Relaxed structures: P4/mmm MnPd(110) on P63/mmc Ru(10-10)

4 cells of MnPd(110) on 5 of Ru(10-10), with [001] along [2-423]; the film is strained by +4.5% and −4.7% in the plane and +0.1% along its normal. The learned potential PET-MAD placed the film on the substrate, for up to three pairs of terminations. DFT then relaxed up to 6 Å on each side of the interface, with the rest of the substrate held and the rest of the film rigid, and the same atoms of each slab alone.

The interface (24 Mn, 24 Pd and 50 Ru atoms), relaxed in r2SCAN+rVV10:
98
Lattice="-5.3983 4.2669 0 -2.6992 -8.5338 0 0 0 35.84" pbc="T T F"
Ru -5.397 -5.338 6.97
Ru -2.698 -5.338 6.97
Ru -5.397 -1.071 6.97
Ru -2.698 -1.071 6.97
Ru -5.397 3.196 6.97
Ru -6.746 -3.204 7.631
Ru -4.047 -3.204 7.631
Ru -1.348 -3.204 7.631
Ru -4.047 1.063 7.631
Ru -1.348 1.063 7.631
Ru -4.05 -5.335 9.155
Ru -6.749 -1.068 9.155
Ru -4.05 -1.068 9.155
Ru -1.35 -1.068 9.155
Ru -4.05 3.199 9.155
Ru -2.699 -7.469 9.925
Ru -5.399 -3.202 9.925
Ru -2.699 -3.202 9.925
Ru -5.399 1.065 9.925
Ru -2.699 1.065 9.925
Ru -5.399 -5.334 11.509
Ru -2.7 -5.334 11.509
Ru -5.399 -1.067 11.509
Ru -2.7 -1.067 11.509
Ru -5.399 3.2 11.509
Ru -6.75 -3.207 12.275
Ru -4.05 -3.207 12.269
Ru -1.35 -3.195 12.269
Ru -4.048 1.071 12.275
Ru -1.35 1.065 12.274
Ru -6.764 -1.068 13.839
Ru -4.035 -1.067 13.839
Ru -4.056 -5.344 13.876
Ru -1.344 -1.059 13.877
Ru -4.05 3.199 13.875
Ru -2.697 -7.471 14.618
Ru -5.405 -3.2 14.588
Ru -2.7 -3.201 14.598
Ru -5.394 1.065 14.589
Ru -2.704 1.068 14.618
Ru -2.72 -5.328 16.123
Ru -5.398 -1.069 16.062
Ru -2.681 -1.075 16.127
Ru -5.409 -5.315 16.177
Ru -5.391 3.18 16.18
Ru -1.336 -3.283 16.896
Ru -6.759 -3.136 16.888
Ru -4.064 -3.125 16.896
Ru -4.041 1.003 16.888
Ru -1.351 1.068 16.924
Mn -5.4 -1.057 18.637
Pd -2.762 -5.831 18.828
Pd -2.64 -0.547 18.835
Mn -8.047 -4.269 18.856
Mn -2.754 2.158 18.85
Pd -5.348 -3.829 19.068
Mn -2.702 -3.186 19.05
Pd -5.456 1.719 19.061
Pd -4.053 -7.457 20.931
Mn -6.786 -2.647 20.884
Mn -4.021 0.534 20.882
Pd -6.752 -5.324 21.01
Mn -4.001 -4.814 20.998
Pd -4.116 -2.088 20.959
Mn -1.404 -1.57 20.998
Pd -6.689 -0.027 20.956
Mn -5.389 -6.392 22.986
Pd -2.682 -5.869 23.009
Pd -5.415 -3.714 22.995
Mn -2.702 -3.191 22.964
Mn -5.403 -1.058 23.006
Pd -2.726 -0.514 23.009
Mn -0.017 0.01 22.985
Pd -5.391 1.598 22.995
Pd -4.051 -7.455 25.034
Pd -6.75 -5.321 25.034
Mn -4.051 -4.788 25.034
Pd -1.351 -4.255 25.034
Mn -6.75 -2.654 25.034
Pd -4.051 -2.121 25.034
Mn -1.351 -1.588 25.034
Mn -4.051 0.546 25.034
Mn -2.701 -8.521 27.046
Mn -5.4 -6.388 27.046
Pd -2.701 -5.855 27.046
Pd -5.4 -3.721 27.046
Mn -2.701 -3.188 27.046
Mn -5.4 -1.054 27.046
Pd -2.701 -0.521 27.046
Pd -5.4 1.613 27.046
Pd -4.051 -7.455 29.059
Pd -6.75 -5.321 29.059
Mn -4.051 -4.788 29.059
Pd -1.351 -4.255 29.059
Mn -6.75 -2.654 29.059
Pd -4.051 -2.121 29.059
Mn -1.351 -1.588 29.059
Mn -4.051 0.546 29.059

The strained slab of P4/mmm MnPd(110) alone (24 Mn and 24 Pd atoms), relaxed in r2SCAN+rVV10:
48
Lattice="-5.3983 4.2669 0 -2.6992 -8.5338 0 0 0 24" pbc="T T F"
Mn -2.696 -8.517 6.866
Mn -5.395 -6.383 6.866
Mn -2.696 -3.183 6.866
Mn -5.395 -1.05 6.866
Pd -2.698 -5.851 7.003
Pd -5.397 -3.718 7.003
Pd -2.698 -0.518 7.003
Pd -5.397 1.616 7.003
Pd -4.048 -7.453 8.931
Pd -6.747 -5.319 8.931
Mn -4.048 -4.786 8.942
Pd -1.349 -4.253 8.931
Mn -6.748 -2.653 8.942
Pd -4.048 -2.119 8.931
Mn -1.349 -1.586 8.942
Mn -4.048 0.547 8.942
Mn -2.697 -8.519 10.969
Mn -5.397 -6.385 10.969
Pd -2.697 -5.852 10.979
Pd -5.397 -3.718 10.979
Mn -2.697 -3.185 10.969
Mn -5.397 -1.052 10.969
Pd -2.697 -0.518 10.979
Pd -5.397 1.615 10.979
Pd -4.047 -7.452 13.006
Pd -6.746 -5.319 13.006
Mn -4.047 -4.785 13.006
Pd -1.348 -4.252 13.006
Mn -6.746 -2.652 13.006
Pd -4.047 -2.118 13.006
Mn -1.348 -1.585 13.006
Mn -4.047 0.548 13.006
Mn -2.697 -8.519 15.018
Mn -5.396 -6.385 15.018
Pd -2.697 -5.852 15.018
Pd -5.396 -3.719 15.018
Mn -2.697 -3.185 15.018
Mn -5.396 -1.052 15.018
Pd -2.697 -0.518 15.018
Pd -5.396 1.615 15.018
Pd -4.047 -7.452 17.031
Pd -6.746 -5.319 17.031
Mn -4.047 -4.785 17.031
Pd -1.348 -4.252 17.031
Mn -6.746 -2.652 17.031
Pd -4.047 -2.118 17.031
Mn -1.348 -1.585 17.031
Mn -4.047 0.548 17.031
